Relaxed structures from a DFT study of interstitial O in SiC (P63mc); 4H polytype

They can include metastable forms, forms that only their symmetry keeps from distorting, and reference structures, such as a clean host or a free molecule. Many lattices were held, and may come from another functional.

A supercell with the defect (36 C, 1 O and 36 Si atoms, charge -2), relaxed in r2SCAN:
73
Lattice="9.228 0 0 4.614 7.9917 0 0 0 10.0714" pbc="T T T"
Si 6.152 0.003 0.016
Si 3.079 5.326 0.016
Si 9.225 5.326 0.016
C 4.629 2.672 1.858
C 7.675 2.672 1.858
C 10.766 2.667 1.871
C 6.152 5.309 1.858
C 9.23 5.328 1.898
C 12.302 5.329 1.898
C 7.693 7.989 1.871
C 10.766 7.989 1.898
C 13.839 7.989 1.871
Si 3.093 1.785 2.492
Si 6.152 1.778 2.518
Si 9.211 1.785 2.492
Si 4.617 4.438 2.518
Si 7.687 4.438 2.518
Si 10.766 4.432 2.545
Si 6.152 7.084 2.492
Si 9.221 7.107 2.545
Si 12.31 7.107 2.545
C 3.159 1.824 4.324
C 9.145 1.823 4.324
C 6.152 7.007 4.324
C 6.152 1.778 4.411
C 4.616 4.438 4.411
C 7.688 4.438 4.411
C 10.766 4.424 4.424
C 9.215 7.11 4.424
C 12.317 7.111 4.424
Si 4.618 2.666 5.016
Si 7.686 2.666 5.016
Si 6.152 5.322 5.016
Si 9.234 5.331 5.032
Si 12.298 5.331 5.032
Si 10.766 7.984 5.032
Si 0.082 0.047 5.072
Si 2.994 0.047 5.072
Si 1.538 2.569 5.072
O 1.538 0.887 5.692
C 6.152 0.003 6.926
C 4.608 2.66 6.918
C 7.696 2.66 6.918
C 3.079 5.326 6.926
C 6.152 5.334 6.918
C 9.225 5.325 6.926
C 10.766 2.772 7.014
C 7.784 7.937 7.014
C 13.748 7.937 7.014
Si 1.538 0.887 7.463
Si 6.152 3.551 7.529
Si 10.766 6.215 7.549
Si 4.63 0.875 7.568
Si 7.674 0.875 7.568
Si 3.074 3.571 7.568
Si 9.231 3.571 7.568
Si 4.596 6.208 7.568
Si 7.708 6.207 7.568
C 1.538 0.887 9.438
C 6.152 3.551 9.417
C 4.625 0.894 9.461
C 7.679 0.894 9.461
C 3.088 3.557 9.461
C 9.216 3.557 9.461
C 4.615 6.202 9.461
C 7.689 6.202 9.461
C 10.766 6.215 9.454
Si 0.008 0.004 10.058
Si 3.068 0.004 10.058
Si 1.538 2.654 10.058
Si 4.626 2.67 10.062
Si 7.678 2.67 10.062
Si 6.152 5.314 10.062

A supercell with the defect (128 C, 1 O and 128 Si atoms, charge -2), relaxed in r2SCAN:
257
Lattice="12.304 0 0 6.152 10.6556 0 0 0 20.1428" pbc="T T T"
Si 6.149 0 0.006
Si 9.228 0 0.006
Si 1.537 2.664 -0.001
Si 3.075 5.325 0.006
Si 12.303 5.325 0.006
Si 4.614 7.991 0.006
Si 10.763 7.992 0.006
Si 13.841 7.991 0.007
Si 9.228 10.654 -0.001
Si 18.454 10.654 -0.001
C -0.002 -0.001 1.869
C 3.077 -0.001 1.869
C 6.151 0 1.886
C 9.229 0 1.886
C 1.538 2.665 1.869
C 4.629 2.672 1.851
C 7.69 2.666 1.879
C 10.75 2.673 1.851
C 3.076 5.326 1.886
C 6.154 5.327 1.879
C 9.226 5.327 1.879
C 12.304 5.326 1.886
C 4.614 7.992 1.886
C 7.69 7.974 1.851
C 10.765 7.993 1.886
C 13.842 7.991 1.888
Si 3.095 1.787 2.497
Si 6.152 1.78 2.516
Si 9.229 1.779 2.516
Si 12.286 1.787 2.496
Si 4.617 4.438 2.516
Si 7.691 4.441 2.519
Si 10.765 4.438 2.517
Si 13.843 4.431 2.538
Si 6.155 7.104 2.516
Si 9.226 7.104 2.517
Si 12.303 7.103 2.526
Si 15.382 7.103 2.526
Si 7.69 9.747 2.496
Si 10.758 9.773 2.538
Si 13.842 9.77 2.526
Si 16.926 9.773 2.538
C 3.166 1.828 4.328
C 12.217 1.829 4.327
C 7.692 9.667 4.326
C 6.167 1.781 4.408
C 9.217 1.78 4.408
C 7.692 4.442 4.411
C 13.844 4.427 4.418
C 4.625 4.451 4.408
C 10.759 4.451 4.409
C 6.15 7.093 4.408
C 9.233 7.094 4.409
C 12.304 7.104 4.414
C 15.384 7.104 4.414
C 10.756 9.777 4.418
C 13.843 9.772 4.414
C 16.931 9.776 4.418
Si 6.138 -0.001 5.033
Si 4.627 2.672 5.02
Si 7.691 2.662 5.033
Si 10.755 2.671 5.02
Si 6.15 5.331 5.033
Si 9.233 5.331 5.033
Si 12.314 5.317 5.033
Si 15.372 5.317 5.033
Si 7.691 7.98 5.02
Si 10.761 8.007 5.033
Si 13.843 7.992 5.033
Si 16.924 8.006 5.033
Si 15.395 10.654 5.033
Si 0.084 0.049 5.074
Si 2.993 0.05 5.075
Si 1.539 2.568 5.075
O 1.538 0.888 5.695
C 6.167 0.003 6.926
C 9.213 0.002 6.926
C 4.614 2.664 6.926
C 7.691 2.666 6.925
C 10.768 2.663 6.926
C 3.086 5.339 6.926
C 6.154 5.328 6.925
C 9.227 5.327 6.925
C 12.295 5.339 6.926
C 4.609 7.978 6.926
C 7.69 7.994 6.926
C 10.771 7.978 6.926
C 13.842 7.992 6.925
C 13.843 2.781 7.017
C 9.329 10.598 7.017
C 18.357 10.599 7.016
Si 1.538 0.888 7.464
Si 7.689 0.885 7.547
Si 6.147 3.549 7.549
Si 9.232 3.549 7.549
Si 4.611 6.217 7.547
Si 7.689 6.221 7.549
Si 10.768 6.217 7.547
Si 13.841 6.212 7.547
Si 12.301 8.88 7.547
Si 15.381 8.88 7.547
Si 4.633 0.878 7.573
Si 10.746 0.877 7.572
Si 3.077 3.573 7.573
Si 12.303 3.573 7.572
Si 6.133 8.867 7.572
Si 9.246 8.868 7.572
C 1.535 0.886 9.446
C 4.623 0.895 9.471
C 7.688 0.886 9.451
C 10.752 0.895 9.471
C 3.087 3.556 9.471
C 6.153 3.552 9.451
C 9.224 3.552 9.451
C 12.289 3.556 9.471
C 4.612 6.214 9.451
C 7.688 6.212 9.451
C 10.764 6.214 9.45
C 13.84 6.212 9.451
C 6.151 8.864 9.471
C 9.225 8.864 9.471
C 12.301 8.879 9.451
C 15.379 8.879 9.451
Si 0.008 0.004 10.057
Si 3.066 0.005 10.056
Si 6.151 0.002 10.073
Si 9.226 0.001 10.073
Si 1.537 2.652 10.056
Si 4.618 2.666 10.079
Si 7.689 2.663 10.066
Si 10.761 2.665 10.078
Si 3.077 5.326 10.073
Si 6.151 5.327 10.066
Si 9.227 5.327 10.066
Si 12.301 5.326 10.073
Si 4.615 7.989 10.073
Si 7.689 7.986 10.078
Si 10.763 7.989 10.073
Si 13.841 7.991 10.066
C 1.538 2.666 11.96
C 4.617 2.665 11.97
C 7.69 2.663 11.961
C 10.763 2.665 11.969
C 6.151 5.328 11.96
C 9.228 5.328 11.96
C 12.304 5.331 11.966
C 15.379 5.331 11.966
C 7.69 7.989 11.969
C 10.769 7.99 11.966
C 13.842 7.991 11.961
C 16.915 7.99 11.966
C 9.23 10.654 11.96
C 12.306 10.653 11.966
C 15.377 10.653 11.966
C 18.454 10.654 11.961
Si 3.075 1.776 12.585
Si 6.153 1.776 12.59
Si 9.229 1.775 12.59
Si 12.307 1.775 12.585
Si 4.614 4.441 12.59
Si 7.691 4.44 12.586
Si 10.767 4.441 12.589
Si 13.843 4.439 12.587
Si 6.152 7.105 12.59
Si 9.23 7.105 12.589
Si 12.306 7.105 12.591
Si 15.379 7.105 12.591
Si 7.691 9.77 12.585
Si 10.765 9.769 12.587
Si 13.843 9.767 12.591
Si 16.92 9.769 12.587
C 3.078 1.778 14.482
C 6.155 1.777 14.484
C 9.229 1.777 14.484
C 12.306 1.778 14.482
C 4.615 4.443 14.484
C 7.692 4.442 14.482
C 10.769 4.443 14.484
C 13.844 4.442 14.484
C 6.153 7.106 14.484
C 9.231 7.105 14.484
C 12.307 7.106 14.486
C 15.38 7.106 14.486
C 7.692 9.77 14.482
C 10.769 9.769 14.484
C 13.844 9.768 14.486
C 16.919 9.769 14.484
Si 0.001 0.001 15.104
Si 3.077 0.001 15.104
Si 6.153 0 15.107
Si 9.229 0 15.107
Si 1.539 2.664 15.104
Si 4.614 2.664 15.104
Si 7.691 2.664 15.104
Si 10.768 2.664 15.104
Si 3.076 5.329 15.107
Si 6.152 5.329 15.104
Si 9.23 5.329 15.104
Si 12.306 5.329 15.107
Si 4.614 7.993 15.107
Si 7.691 7.993 15.104
Si 10.768 7.993 15.107
Si 13.843 7.992 15.11
C 0 0 16.989
C 3.076 0 16.989
C 6.153 -0.001 16.992
C 9.227 -0.001 16.992
C 1.538 2.664 16.989
C 4.615 2.664 16.989
C 7.69 2.663 16.987
C 10.766 2.664 16.989
C 3.076 5.329 16.992
C 6.151 5.329 16.987
C 9.229 5.329 16.987
C 12.305 5.329 16.992
C 4.613 7.992 16.992
C 7.69 7.991 16.989
C 10.767 7.992 16.992
C 13.842 7.992 16.996
Si 1.537 0.887 17.624
Si 4.614 0.887 17.623
Si 7.689 0.887 17.626
Si 10.765 0.887 17.623
Si 3.075 3.552 17.623
Si 6.153 3.552 17.619
Si 9.225 3.552 17.619
Si 12.303 3.552 17.623
Si 4.613 6.215 17.626
Si 7.689 6.213 17.619
Si 10.765 6.215 17.626
Si 13.841 6.215 17.629
Si 6.151 8.879 17.623
Si 9.228 8.879 17.623
Si 12.303 8.879 17.629
Si 15.379 8.879 17.629
C 1.536 0.886 19.509
C 4.614 0.886 19.509
C 7.688 0.886 19.516
C 10.762 0.886 19.509
C 3.075 3.551 19.509
C 6.155 3.553 19.502
C 9.221 3.553 19.502
C 12.301 3.551 19.509
C 4.612 6.214 19.516
C 7.688 6.209 19.502
C 10.764 6.214 19.516
C 13.84 6.214 19.518
C 6.149 8.876 19.509
C 9.227 8.876 19.509
C 12.302 8.878 19.518
C 15.378 8.878 19.518
Si 4.62 2.667 20.13
Si 7.689 2.665 20.14
Si 10.758 2.667 20.13
Si 6.153 5.326 20.14
Si 9.225 5.326 20.14
Si 7.689 7.982 20.13

A supercell with the defect (36 C, 1 O and 36 Si atoms, charge -2), relaxed in HSE06 with r2SCAN's correction to the forces for the k-mesh:
73
Lattice="9.2062 0 0 4.6031 7.9728 0 0 0 10.0483" pbc="T T T"
Si 6.134 0.001 0.014
Si 3.068 5.312 0.014
Si 9.2 5.311 0.014
C 4.619 2.666 1.853
C 7.656 2.666 1.853
C 10.74 2.661 1.864
C 6.137 5.297 1.853
C 9.208 5.316 1.893
C 12.272 5.316 1.893
C 7.675 7.97 1.864
C 10.74 7.969 1.893
C 13.806 7.97 1.864
Si 3.087 1.783 2.483
Si 6.14 1.776 2.512
Si 9.192 1.783 2.483
Si 4.608 4.43 2.512
Si 7.672 4.43 2.512
Si 10.743 4.423 2.538
Si 6.14 7.07 2.483
Si 9.202 7.093 2.538
Si 12.284 7.093 2.538
C 3.157 1.825 4.312
C 9.13 1.824 4.312
C 6.144 6.998 4.312
C 6.144 1.78 4.4
C 4.612 4.434 4.4
C 7.676 4.434 4.4
C 10.747 4.419 4.413
C 9.198 7.101 4.413
C 12.295 7.101 4.413
Si 4.611 2.664 5.004
Si 7.67 2.663 5.004
Si 6.14 5.313 5.004
Si 9.215 5.322 5.019
Si 12.272 5.322 5.019
Si 10.743 7.969 5.019
Si 0.084 0.05 5.058
Si 2.99 0.05 5.058
Si 1.537 2.567 5.058
O 1.534 0.886 5.675
C 6.138 0.003 6.909
C 4.598 2.654 6.902
C 7.678 2.654 6.902
C 3.072 5.314 6.909
C 6.138 5.321 6.902
C 9.204 5.313 6.909
C 10.741 2.764 6.995
C 7.765 7.92 6.995
C 13.718 7.919 6.995
Si 1.532 0.883 7.443
Si 4.617 0.873 7.55
Si 7.654 0.872 7.55
Si 6.135 3.541 7.51
Si 3.065 3.561 7.55
Si 9.206 3.56 7.55
Si 4.584 6.19 7.55
Si 7.688 6.19 7.55
Si 10.739 6.199 7.531
C 1.528 0.881 9.411
C 4.608 0.888 9.438
C 7.654 0.888 9.438
C 3.074 3.544 9.438
C 6.131 3.538 9.393
C 9.188 3.544 9.438
C 4.597 6.183 9.438
C 7.665 6.183 9.438
C 10.734 6.196 9.431
Si 0.005 0.002 10.031
Si 3.057 0.002 10.031
Si 1.531 2.646 10.031
Si 4.611 2.662 10.037
Si 7.657 2.662 10.037
Si 6.134 5.299 10.037

A supercell with the defect (36 C, 1 O and 36 Si atoms, charge -2), relaxed in PBEsol with r2SCAN's correction to the forces for the k-mesh:
73
Lattice="9.2371 0 0 4.6185 7.9995 0 0 0 10.0796" pbc="T T T"
Si 6.154 0.001 0.014
Si 3.078 5.329 0.014
Si 9.231 5.329 0.014
C 4.635 2.674 1.858
C 7.682 2.675 1.858
C 10.777 2.67 1.87
C 6.158 5.313 1.858
C 9.24 5.334 1.899
C 12.314 5.334 1.899
C 7.701 7.996 1.87
C 10.776 7.996 1.899
C 13.852 7.997 1.87
Si 3.098 1.788 2.489
Si 6.161 1.782 2.52
Si 9.223 1.789 2.49
Si 4.624 4.444 2.52
Si 7.697 4.444 2.52
Si 10.779 4.438 2.545
Si 6.16 7.093 2.489
Si 9.233 7.116 2.545
Si 12.325 7.116 2.545
C 3.167 1.832 4.326
C 9.162 1.831 4.326
C 6.165 7.023 4.325
C 6.165 1.786 4.414
C 4.627 4.45 4.414
C 7.702 4.449 4.414
C 10.783 4.434 4.427
C 9.23 7.125 4.427
C 12.336 7.125 4.427
Si 4.626 2.673 5.02
Si 7.696 2.673 5.02
Si 6.161 5.332 5.02
Si 9.246 5.34 5.034
Si 12.313 5.34 5.034
Si 10.779 7.996 5.034
Si 0.079 0.048 5.072
Si 3.006 0.048 5.072
Si 1.543 2.582 5.072
O 1.54 0.888 5.696
C 6.158 0.003 6.929
C 4.614 2.663 6.923
C 7.704 2.663 6.923
C 3.083 5.331 6.929
C 6.159 5.34 6.923
C 9.235 5.331 6.929
C 10.777 2.773 7.018
C 7.791 7.946 7.018
C 13.763 7.946 7.018
Si 1.537 0.886 7.475
Si 6.156 3.553 7.532
Si 4.633 0.876 7.573
Si 7.678 0.876 7.573
Si 3.077 3.573 7.574
Si 9.236 3.573 7.573
Si 4.599 6.21 7.573
Si 7.713 6.21 7.573
Si 10.775 6.22 7.554
C 1.533 0.884 9.442
C 6.151 3.55 9.42
C 4.623 0.891 9.467
C 7.679 0.891 9.467
C 3.084 3.556 9.468
C 9.218 3.556 9.467
C 4.613 6.203 9.467
C 7.69 6.203 9.467
C 10.77 6.217 9.46
Si 0.003 0.002 10.063
Si 3.068 0.002 10.063
Si 1.536 2.656 10.063
Si 4.628 2.671 10.068
Si 7.681 2.672 10.068
Si 6.154 5.316 10.068
